Relaxed structures from a DFT study of Al(CH3CH(CH2)CH3)2(CH2CHCH2) adsorbed on Al/Rh-terminated RhAl(110)

They can include metastable forms and reference structures, such as a clean host or a free molecule. Learned potentials proposed many of the starting structures, and made any amorphous part.

A slab (Al57C11H23Rh56), relaxed in rev-vdW-DF2 with the first 56 atoms held:
147
Lattice="14.6469 0 0 -4.8823 12.0831 0 0 0 25" pbc="T T F"
Al 3.662 0 6
Al 10.985 0 6
Rh 1.221 0.863 6
Rh 8.544 0.863 6
Al 6.103 1.726 6
Al 13.426 1.726 6
Rh 3.662 2.589 6
Rh 10.985 2.589 6
Al 1.221 3.452 6
Al 8.544 3.452 6
Rh -1.221 4.315 6
Rh 6.103 4.315 6
Al 3.662 5.178 6
Al 10.985 5.178 6
Rh 1.221 6.042 6
Rh 8.544 6.042 6
Al -1.221 6.905 6
Al 6.103 6.905 6
Rh 3.662 7.768 6
Rh 10.985 7.768 6
Al 1.221 8.631 6
Al 8.544 8.631 6
Rh -1.221 9.494 6
Rh 6.103 9.494 6
Al -3.662 10.357 6
Al 3.662 10.357 6
Rh 1.221 11.22 6
Rh 8.544 11.22 6
Al 0 0 8.114
Al 7.323 0 8.114
Rh 4.882 0.863 8.114
Rh 12.206 0.863 8.114
Al 2.441 1.726 8.114
Al 9.765 1.726 8.114
Rh 0 2.589 8.114
Rh 7.323 2.589 8.114
Al 4.882 3.452 8.114
Al 12.206 3.452 8.114
Rh 2.441 4.315 8.114
Rh 9.765 4.315 8.114
Al 0 5.178 8.114
Al 7.323 5.178 8.114
Rh -2.441 6.042 8.114
Rh 4.882 6.042 8.114
Al 2.441 6.905 8.114
Al 9.765 6.905 8.114
Rh 0 7.768 8.114
Rh 7.323 7.768 8.114
Al -2.441 8.631 8.114
Al 4.882 8.631 8.114
Rh 2.441 9.494 8.114
Rh 9.765 9.494 8.114
Al 0 10.357 8.114
Al 7.323 10.357 8.114
Rh -2.441 11.22 8.114
Rh 4.882 11.22 8.114
Al 10.985 0 10.239
Rh 1.24 0.829 10.199
Rh 8.539 0.865 10.182
Al 13.423 1.725 10.233
Rh 3.681 2.558 10.197
Rh 10.979 2.59 10.177
Al 1.219 3.458 10.23
Al 8.542 3.451 10.243
Rh -1.223 4.311 10.171
Rh 6.104 4.315 10.18
Al 3.663 5.183 10.234
Al 10.981 5.177 10.234
Rh 1.22 6.044 10.174
Rh 8.544 6.043 10.182
Al -1.221 6.899 10.23
Al 6.109 6.911 10.241
Rh 3.671 7.765 10.176
Rh 10.982 7.775 10.181
Al 1.228 8.626 10.233
Al 8.54 8.63 10.234
Rh -1.244 9.52 10.199
Rh 6.106 9.497 10.184
Al 3.665 10.356 10.237
Rh 1.202 11.25 10.198
Rh 8.55 11.214 10.18
Al 6.103 1.73 10.261
Al -3.66 10.36 10.268
Al -1.223 12.077 10.292
Rh 12.202 0.863 12.238
Rh -0.002 2.588 12.229
Rh 2.448 4.334 12.233
Rh 9.762 4.318 12.246
Rh 12.201 6.027 12.229
Rh 4.892 6.056 12.243
Rh -0.002 7.754 12.235
Rh 7.341 7.787 12.248
Rh 2.454 9.494 12.233
Rh 4.883 11.224 12.248
Al 2.404 1.792 12.334
Rh 7.319 2.593 12.251
Rh 9.788 9.517 12.292
Al 0.041 10.299 12.329
Al 14.632 0.008 12.39
Rh 4.873 0.862 12.428
Al 9.766 1.727 12.422
Al 12.199 3.448 12.41
Al 4.877 3.49 12.379
Al 0.005 5.163 12.398
Al 7.332 5.192 12.413
Al 2.451 6.913 12.416
Al 9.762 6.918 12.423
Al -2.437 8.61 12.381
Al 4.89 8.643 12.427
Al 7.328 10.364 12.44
Al 2.459 12.067 12.4
Rh -2.409 11.237 12.495
C 3.923 0.75 14.508
H -2.657 7.523 14.502
C 5.335 0.687 14.601
Al -3.803 9.932 14.575
C -1.839 11.651 14.583
H 3.449 1.715 14.735
H 5.879 1.57 14.94
H -0.261 7.591 14.919
H 0.915 11.818 14.88
H -1.307 10.786 15.004
H 13.434 1.062 15.134
H 0.552 1.248 15.182
H -2.719 11.892 15.204
C -2.906 8.249 15.311
H 8.576 10.585 15.392
H -0.186 9.272 15.492
H 10.788 7.831 15.713
C -0.347 1.132 15.815
C -0.401 8.237 15.807
C 9.538 10.666 15.934
H -0.453 2.061 16.398
C -1.81 8.094 16.385
H 0.365 7.96 16.547
H 9.523 9.829 16.662
C 9.514 11.991 16.724
H -1.885 7.056 16.766
H 1.877 0.129 17.22
H -1.888 10.081 17.28
H 8.583 11.977 17.325
C -2.005 9.028 17.579
C 0.899 0.055 17.723
H -3.008 8.915 18.02
H 0.772 0.969 18.323
H -1.264 8.821 18.366
H -3.938 11.283 18.413

A slab (Al57C11H23Rh56), relaxed in rev-vdW-DF2 with the first 56 atoms held:
147
Lattice="14.6469 0 0 -4.8823 12.0831 0 0 0 25" pbc="T T F"
Al 3.662 0 6
Al 10.985 0 6
Rh 1.221 0.863 6
Rh 8.544 0.863 6
Al 6.103 1.726 6
Al 13.426 1.726 6
Rh 3.662 2.589 6
Rh 10.985 2.589 6
Al 1.221 3.452 6
Al 8.544 3.452 6
Rh -1.221 4.315 6
Rh 6.103 4.315 6
Al 3.662 5.178 6
Al 10.985 5.178 6
Rh 1.221 6.042 6
Rh 8.544 6.042 6
Al -1.221 6.905 6
Al 6.103 6.905 6
Rh 3.662 7.768 6
Rh 10.985 7.768 6
Al 1.221 8.631 6
Al 8.544 8.631 6
Rh -1.221 9.494 6
Rh 6.103 9.494 6
Al -3.662 10.357 6
Al 3.662 10.357 6
Rh 1.221 11.22 6
Rh 8.544 11.22 6
Al 0 0 8.114
Al 7.323 0 8.114
Rh 4.882 0.863 8.114
Rh 12.206 0.863 8.114
Al 2.441 1.726 8.114
Al 9.765 1.726 8.114
Rh 0 2.589 8.114
Rh 7.323 2.589 8.114
Al 4.882 3.452 8.114
Al 12.206 3.452 8.114
Rh 2.441 4.315 8.114
Rh 9.765 4.315 8.114
Al 0 5.178 8.114
Al 7.323 5.178 8.114
Rh -2.441 6.042 8.114
Rh 4.882 6.042 8.114
Al 2.441 6.905 8.114
Al 9.765 6.905 8.114
Rh 0 7.768 8.114
Rh 7.323 7.768 8.114
Al -2.441 8.631 8.114
Al 4.882 8.631 8.114
Rh 2.441 9.494 8.114
Rh 9.765 9.494 8.114
Al 0 10.357 8.114
Al 7.323 10.357 8.114
Rh -2.441 11.22 8.114
Rh 4.882 11.22 8.114
Al 3.663 0.002 10.236
Rh 8.557 0.842 10.194
Rh 1.221 0.862 10.178
Al 6.098 1.733 10.234
Al 13.432 1.732 10.214
Rh 3.658 2.585 10.183
Rh 10.984 2.592 10.168
Al 1.221 3.452 10.243
Al 8.541 3.457 10.235
Rh -1.213 4.309 10.176
Rh 6.099 4.318 10.18
Al 3.659 5.173 10.239
Al 10.99 5.176 10.23
Rh 1.222 6.042 10.181
Rh 8.546 6.04 10.171
Al -1.217 6.899 10.232
Al 6.096 6.898 10.229
Rh 3.658 7.773 10.183
Rh 10.973 7.792 10.193
Al 1.219 8.628 10.241
Rh -1.219 9.496 10.177
Rh 6.096 9.524 10.22
Al -3.657 10.358 10.248
Rh 1.219 11.213 10.181
Rh 8.556 11.188 10.216
Al 8.542 8.628 10.257
Al 3.664 10.357 10.255
Al 6.096 12.08 10.261
Rh 4.873 0.87 12.246
Rh 12.183 0.872 12.244
Rh -0.021 2.585 12.245
Rh 7.322 2.592 12.235
Rh 2.436 4.309 12.247
Rh 9.764 4.327 12.243
Rh -2.433 6.035 12.228
Rh 4.871 6.027 12.247
Rh 7.307 7.736 12.223
Rh 0 7.76 12.245
Rh -2.432 11.23 12.237
Al 7.274 0.039 12.342
Al 14.632 0.028 12.35
Rh 2.436 9.492 12.256
Al 2.433 1.732 12.423
Al 9.761 1.774 12.374
Al 4.881 3.45 12.433
Al 12.196 3.463 12.412
Al -0.004 5.173 12.428
Al 7.316 5.165 12.427
Al 2.436 6.883 12.413
Al 9.781 6.878 12.362
Al -2.407 8.607 12.368
Al 4.888 8.591 12.361
Rh 9.787 9.477 12.378
Al -0.013 10.355 12.414
Rh 4.877 11.222 12.379
Al 7.364 10.342 12.5
H 3.87 11.127 14.106
C 10.063 8.963 14.519
C 9.277 10.141 14.466
Al 6.558 11.931 14.497
H 2.707 9.283 14.697
H 9.815 11.071 14.696
H 13.545 2.212 14.819
H 9.579 8.033 14.834
H -3.537 9.044 14.827
H 7.375 9.171 14.778
C 7.811 10.186 14.777
C 4.682 11.225 14.902
H 5.146 9.134 15.263
H 9.145 0.01 15.454
H 11.003 2.019 15.596
C 3.079 9.44 15.736
C 4.529 9.929 15.729
C 11.836 1.317 15.805
H 12.256 4.082 15.816
H 7.7 10.553 15.823
C 13.159 2.093 15.857
H 2.416 10.183 16.21
H 14.386 0.32 16.256
H 2.968 8.48 16.264
C 12.971 3.503 16.424
H -0.724 4.059 16.444
C -0.42 1.337 16.648
H 0.548 1.861 16.618
H 11.613 0.903 16.811
C 5.018 10.129 17.167
H 6.07 10.447 17.212
H 12.577 3.461 17.453
H 13.927 1.238 17.705
H 4.923 9.199 17.747
H 4.417 10.904 17.67

A slab (Al57C11H23Rh56), relaxed in rev-vdW-DF2 with the first 56 atoms held:
147
Lattice="14.6469 0 0 -4.8823 12.0831 0 0 0 25" pbc="T T F"
Al 3.662 0 6
Al 10.985 0 6
Rh 1.221 0.863 6
Rh 8.544 0.863 6
Al 6.103 1.726 6
Al 13.426 1.726 6
Rh 3.662 2.589 6
Rh 10.985 2.589 6
Al 1.221 3.452 6
Al 8.544 3.452 6
Rh -1.221 4.315 6
Rh 6.103 4.315 6
Al 3.662 5.178 6
Al 10.985 5.178 6
Rh 1.221 6.042 6
Rh 8.544 6.042 6
Al -1.221 6.905 6
Al 6.103 6.905 6
Rh 3.662 7.768 6
Rh 10.985 7.768 6
Al 1.221 8.631 6
Al 8.544 8.631 6
Rh -1.221 9.494 6
Rh 6.103 9.494 6
Al -3.662 10.357 6
Al 3.662 10.357 6
Rh 1.221 11.22 6
Rh 8.544 11.22 6
Al 0 0 8.114
Al 7.323 0 8.114
Rh 4.882 0.863 8.114
Rh 12.206 0.863 8.114
Al 2.441 1.726 8.114
Al 9.765 1.726 8.114
Rh 0 2.589 8.114
Rh 7.323 2.589 8.114
Al 4.882 3.452 8.114
Al 12.206 3.452 8.114
Rh 2.441 4.315 8.114
Rh 9.765 4.315 8.114
Al 0 5.178 8.114
Al 7.323 5.178 8.114
Rh -2.441 6.042 8.114
Rh 4.882 6.042 8.114
Al 2.441 6.905 8.114
Al 9.765 6.905 8.114
Rh 0 7.768 8.114
Rh 7.323 7.768 8.114
Al -2.441 8.631 8.114
Al 4.882 8.631 8.114
Rh 2.441 9.494 8.114
Rh 9.765 9.494 8.114
Al 0 10.357 8.114
Al 7.323 10.357 8.114
Rh -2.441 11.22 8.114
Rh 4.882 11.22 8.114
Al 10.984 0.005 10.234
Rh 1.221 0.86 10.182
Rh 8.532 0.879 10.183
Al 6.098 1.724 10.241
Al 13.424 1.721 10.24
Rh 3.66 2.589 10.18
Rh 10.984 2.592 10.172
Al 1.219 3.446 10.238
Al 8.543 3.45 10.24
Rh -1.227 4.323 10.187
Rh 6.107 4.31 10.185
Al 3.66 5.178 10.236
Al 10.991 5.177 10.246
Rh 1.224 6.041 10.179
Rh 8.526 6.069 10.2
Al -1.217 6.904 10.242
Rh 3.662 7.766 10.176
Rh 10.992 7.755 10.191
Al 1.222 8.632 10.236
Rh -1.22 9.492 10.182
Rh 6.12 9.473 10.195
Al -3.659 10.356 10.24
Al 3.661 10.364 10.233
Rh 1.217 11.218 10.18
Rh 8.55 11.211 10.177
Al -1.224 12.08 10.239
Al 6.103 6.909 10.261
Al 8.546 8.628 10.266
Rh 12.21 0.849 12.243
Rh 4.874 0.856 12.241
Rh -0.01 2.591 12.242
Rh 2.441 4.31 12.246
Rh 4.873 6.033 12.241
Rh 0.012 7.77 12.24
Rh 2.439 9.495 12.245
Rh 9.786 9.487 12.246
Rh 4.879 11.229 12.227
Rh 7.323 2.589 12.273
Rh 9.773 4.311 12.271
Rh -2.431 6.04 12.282
Rh -2.439 11.223 12.252
Al 0.002 0 12.422
Al 2.429 1.722 12.422
Al 9.788 1.732 12.427
Al 12.185 3.423 12.421
Al 4.868 3.451 12.387
Al 0.019 5.165 12.372
Al 7.355 5.171 12.37
Al 2.445 6.905 12.422
Al 9.769 6.872 12.406
Rh 7.329 7.757 12.415
Al -2.433 8.643 12.4
Al 4.853 8.649 12.351
Al 0 10.357 12.425
Al 7.314 10.371 12.37
Al 2.448 12.07 12.391
H 7.258 2.603 14.26
H -2.158 5.949 14.267
C 7.083 8.46 14.516
C 7.406 7.09 14.675
H 6.055 8.779 14.716
H 6.536 6.432 14.805
H 7.837 9.187 14.838
Al 9.601 4.776 14.874
H -0.549 4.299 15.243
C 8.68 6.595 15.248
H 9.439 7.398 15.213
C 7.341 2.63 15.414
C -2.136 5.797 15.417
H 0.05 5.978 15.414
H 7.918 0.524 15.466
H 6.151 0.795 15.52
H 6.288 4.543 15.509
H 9.47 2.385 15.641
H 5.217 3.123 15.589
H 11.791 3.778 15.666
C -0.736 5.271 15.731
H 11.362 7.639 15.725
H -1.52 7.871 15.692
C 8.711 3.185 15.76
C 11.408 4.813 15.777
C 7.128 1.183 15.86
C 6.199 3.517 15.896
C -2.325 7.189 16.013
H 8.489 6.386 16.325
H 8.722 3.436 16.843
H -0.635 5.115 16.818
H 11.18 4.92 16.859
H 7.159 1.119 16.961
H 6.209 3.575 16.997
H -2.299 7.129 17.114

A slab (Al57C11H23Rh56), relaxed in rev-vdW-DF2 with the first 56 atoms held:
147
Lattice="14.6469 0 0 -4.8823 12.0831 0 0 0 25" pbc="T T F"
Al 3.662 0 6
Al 10.985 0 6
Rh 1.221 0.863 6
Rh 8.544 0.863 6
Al 6.103 1.726 6
Al 13.426 1.726 6
Rh 3.662 2.589 6
Rh 10.985 2.589 6
Al 1.221 3.452 6
Al 8.544 3.452 6
Rh -1.221 4.315 6
Rh 6.103 4.315 6
Al 3.662 5.178 6
Al 10.985 5.178 6
Rh 1.221 6.042 6
Rh 8.544 6.042 6
Al -1.221 6.905 6
Al 6.103 6.905 6
Rh 3.662 7.768 6
Rh 10.985 7.768 6
Al 1.221 8.631 6
Al 8.544 8.631 6
Rh -1.221 9.494 6
Rh 6.103 9.494 6
Al -3.662 10.357 6
Al 3.662 10.357 6
Rh 1.221 11.22 6
Rh 8.544 11.22 6
Al 0 0 8.114
Al 7.323 0 8.114
Rh 4.882 0.863 8.114
Rh 12.206 0.863 8.114
Al 2.441 1.726 8.114
Al 9.765 1.726 8.114
Rh 0 2.589 8.114
Rh 7.323 2.589 8.114
Al 4.882 3.452 8.114
Al 12.206 3.452 8.114
Rh 2.441 4.315 8.114
Rh 9.765 4.315 8.114
Al 0 5.178 8.114
Al 7.323 5.178 8.114
Rh -2.441 6.042 8.114
Rh 4.882 6.042 8.114
Al 2.441 6.905 8.114
Al 9.765 6.905 8.114
Rh 0 7.768 8.114
Rh 7.323 7.768 8.114
Al -2.441 8.631 8.114
Al 4.882 8.631 8.114
Rh 2.441 9.494 8.114
Rh 9.765 9.494 8.114
Al 0 10.357 8.114
Al 7.323 10.357 8.114
Rh -2.441 11.22 8.114
Rh 4.882 11.22 8.114
Al 3.663 0.002 10.236
Rh 8.557 0.842 10.194
Rh 1.221 0.861 10.178
Al 6.098 1.733 10.234
Al 13.432 1.732 10.214
Rh 3.658 2.585 10.183
Rh 10.984 2.593 10.168
Al 1.221 3.451 10.243
Al 8.542 3.457 10.235
Rh -1.212 4.309 10.176
Rh 6.099 4.318 10.18
Al 3.659 5.174 10.239
Al 10.99 5.176 10.23
Rh 1.222 6.042 10.181
Rh 8.546 6.04 10.171
Al -1.217 6.899 10.232
Al 6.096 6.898 10.229
Rh 3.658 7.773 10.183
Rh 10.974 7.792 10.193
Al 1.219 8.628 10.242
Rh -1.219 9.496 10.177
Rh 6.096 9.524 10.22
Al -3.657 10.358 10.248
Rh 1.219 11.213 10.181
Rh 8.556 11.188 10.216
Al 8.542 8.628 10.256
Al 3.664 10.357 10.255
Al 6.097 12.08 10.261
Rh 4.873 0.87 12.246
Rh 12.184 0.873 12.244
Rh -0.02 2.584 12.246
Rh 7.322 2.592 12.235
Rh 2.436 4.309 12.247
Rh 9.765 4.328 12.243
Rh -2.433 6.035 12.228
Rh 4.871 6.027 12.247
Rh 7.307 7.736 12.223
Rh 0 7.759 12.246
Rh -2.431 11.23 12.237
Al 7.274 0.038 12.342
Al 14.632 0.027 12.349
Rh 2.436 9.493 12.256
Al 2.433 1.732 12.423
Al 9.762 1.774 12.373
Al 4.881 3.45 12.433
Al 12.196 3.463 12.414
Al -0.004 5.172 12.428
Al 7.316 5.165 12.427
Al 2.436 6.883 12.414
Al 9.781 6.878 12.362
Al -2.407 8.607 12.368
Al 4.887 8.591 12.361
Rh 9.787 9.476 12.377
Al -0.013 10.355 12.414
Rh 4.878 11.222 12.378
Al 7.364 10.342 12.5
H 3.875 11.138 14.105
C 10.064 8.961 14.518
C 9.277 10.138 14.465
Al 6.565 11.933 14.498
H 2.709 9.298 14.704
H 9.814 11.069 14.695
H 13.626 2.135 14.842
H 9.58 8.03 14.833
H -3.536 9.043 14.827
H 7.375 9.167 14.771
C 7.811 10.182 14.774
C 4.686 11.239 14.903
H 5.144 9.149 15.28
H 9.15 0.028 15.449
H 11.06 2.046 15.575
C 3.076 9.463 15.742
C 4.527 9.949 15.738
C 11.863 1.315 15.803
H 12.388 4.064 15.789
H 7.698 10.545 15.822
C 13.214 2.043 15.873
H 2.412 10.21 16.208
H 14.356 0.227 16.334
H 2.961 8.507 16.278
C 13.067 3.466 16.419
H -0.607 3.985 16.453
C -0.413 1.258 16.7
H 0.577 1.74 16.679
H 11.609 0.917 16.808
C 5.012 10.159 17.176
H 6.065 10.475 17.221
H 12.651 3.452 17.44
H 4.411 10.94 17.671
H 13.91 1.195 17.753
H 4.913 9.234 17.763

A slab (Al57C11H23Rh56), relaxed in rev-vdW-DF2 with the first 56 atoms held:
147
Lattice="14.6469 0 0 -4.8823 12.0831 0 0 0 25" pbc="T T F"
Al 3.662 0 6
Al 10.985 0 6
Rh 1.221 0.863 6
Rh 8.544 0.863 6
Al 6.103 1.726 6
Al 13.426 1.726 6
Rh 3.662 2.589 6
Rh 10.985 2.589 6
Al 1.221 3.452 6
Al 8.544 3.452 6
Rh -1.221 4.315 6
Rh 6.103 4.315 6
Al 3.662 5.178 6
Al 10.985 5.178 6
Rh 1.221 6.042 6
Rh 8.544 6.042 6
Al -1.221 6.905 6
Al 6.103 6.905 6
Rh 3.662 7.768 6
Rh 10.985 7.768 6
Al 1.221 8.631 6
Al 8.544 8.631 6
Rh -1.221 9.494 6
Rh 6.103 9.494 6
Al -3.662 10.357 6
Al 3.662 10.357 6
Rh 1.221 11.22 6
Rh 8.544 11.22 6
Al 0 0 8.114
Al 7.323 0 8.114
Rh 4.882 0.863 8.114
Rh 12.206 0.863 8.114
Al 2.441 1.726 8.114
Al 9.765 1.726 8.114
Rh 0 2.589 8.114
Rh 7.323 2.589 8.114
Al 4.882 3.452 8.114
Al 12.206 3.452 8.114
Rh 2.441 4.315 8.114
Rh 9.765 4.315 8.114
Al 0 5.178 8.114
Al 7.323 5.178 8.114
Rh -2.441 6.042 8.114
Rh 4.882 6.042 8.114
Al 2.441 6.905 8.114
Al 9.765 6.905 8.114
Rh 0 7.768 8.114
Rh 7.323 7.768 8.114
Al -2.441 8.631 8.114
Al 4.882 8.631 8.114
Rh 2.441 9.494 8.114
Rh 9.765 9.494 8.114
Al 0 10.357 8.114
Al 7.323 10.357 8.114
Rh -2.441 11.22 8.114
Rh 4.882 11.22 8.114
Al 3.666 0.001 10.237
Rh 8.562 0.834 10.193
Rh 1.218 0.862 10.181
Al 6.1 1.728 10.233
Rh 3.655 2.592 10.178
Rh 11.006 2.563 10.196
Al 1.22 3.452 10.243
Al 8.539 3.459 10.233
Rh -1.219 4.311 10.182
Rh 6.099 4.313 10.171
Al 3.661 5.181 10.237
Al 10.985 5.181 10.237
Rh 1.221 6.041 10.184
Rh 8.543 6.043 10.175
Al -1.215 6.906 10.244
Al 6.102 6.901 10.235
Rh 3.659 7.776 10.178
Rh 10.995 7.762 10.179
Al 1.213 8.625 10.224
Al 8.55 8.624 10.234
Rh -1.217 9.495 10.183
Rh 6.079 9.521 10.198
Al -3.659 10.354 10.236
Rh 1.227 11.217 10.176
Rh 8.521 11.247 10.199
Al 13.431 1.724 10.258
Al 3.67 10.364 10.264
Al 6.098 12.082 10.29
Rh 4.882 0.868 12.237
Rh 0.002 2.583 12.25
Rh 7.309 2.589 12.234
Rh 2.44 4.321 12.247
Rh 9.768 4.326 12.235
Rh -2.432 6.041 12.247
Rh 4.881 6.034 12.236
Rh 0.022 7.784 12.247
Rh 7.322 7.757 12.236
Rh 9.782 9.489 12.234
Rh -2.427 11.214 12.242
Al 9.709 1.781 12.332
Rh 2.458 9.51 12.267
Al 7.371 10.295 12.345
Al 7.312 0.015 12.398
Rh 12.206 0.856 12.422
Al 2.449 1.727 12.417
Al 4.878 3.454 12.423
Al 12.194 3.468 12.388
Al 0.008 5.188 12.412
Al 7.324 5.17 12.416
Al 2.453 6.919 12.435
Al 9.767 6.908 12.422
Al -2.428 8.631 12.424
Al 4.892 8.607 12.409
Al 0.02 10.361 12.433
Al -4.85 12.061 12.386
Rh 4.926 11.238 12.482
C 11.735 0.078 14.515
Al 3.376 10.068 14.524
C 12.199 1.414 14.585
C 5.427 11.79 14.568
H 11.482 2.199 14.846
H 0.419 11.281 14.815
H 7.569 11.369 14.769
H 9.682 0.545 14.902
H 13.218 1.6 14.927
H 4.479 7.676 14.936
H 7.463 0.342 15.326
H 5.304 10.944 15.271
H 6.733 9.308 15.371
C 4.111 8.51 15.568
H 0.859 9.008 15.695
C 2.391 11.39 15.676
C 0.877 11.194 15.829
H 6.763 7.615 15.868
H 3.144 8.134 15.969
H 5.342 1.211 16.245
C 6.547 8.636 16.225
C 0.524 9.81 16.374
H -0.564 9.696 16.503
H 4.028 0.105 16.724
C 5.122 0.22 16.672
C 5.103 8.723 16.727
H 2.858 11.331 16.682
H 7.271 8.881 17.017
H 4.947 9.729 17.168
H 1.001 9.646 17.355
H 5.005 6.677 17.458
H 5.517 0.199 17.701
C 4.879 7.7 17.848
H 3.862 7.781 18.261
H 5.595 7.841 18.673
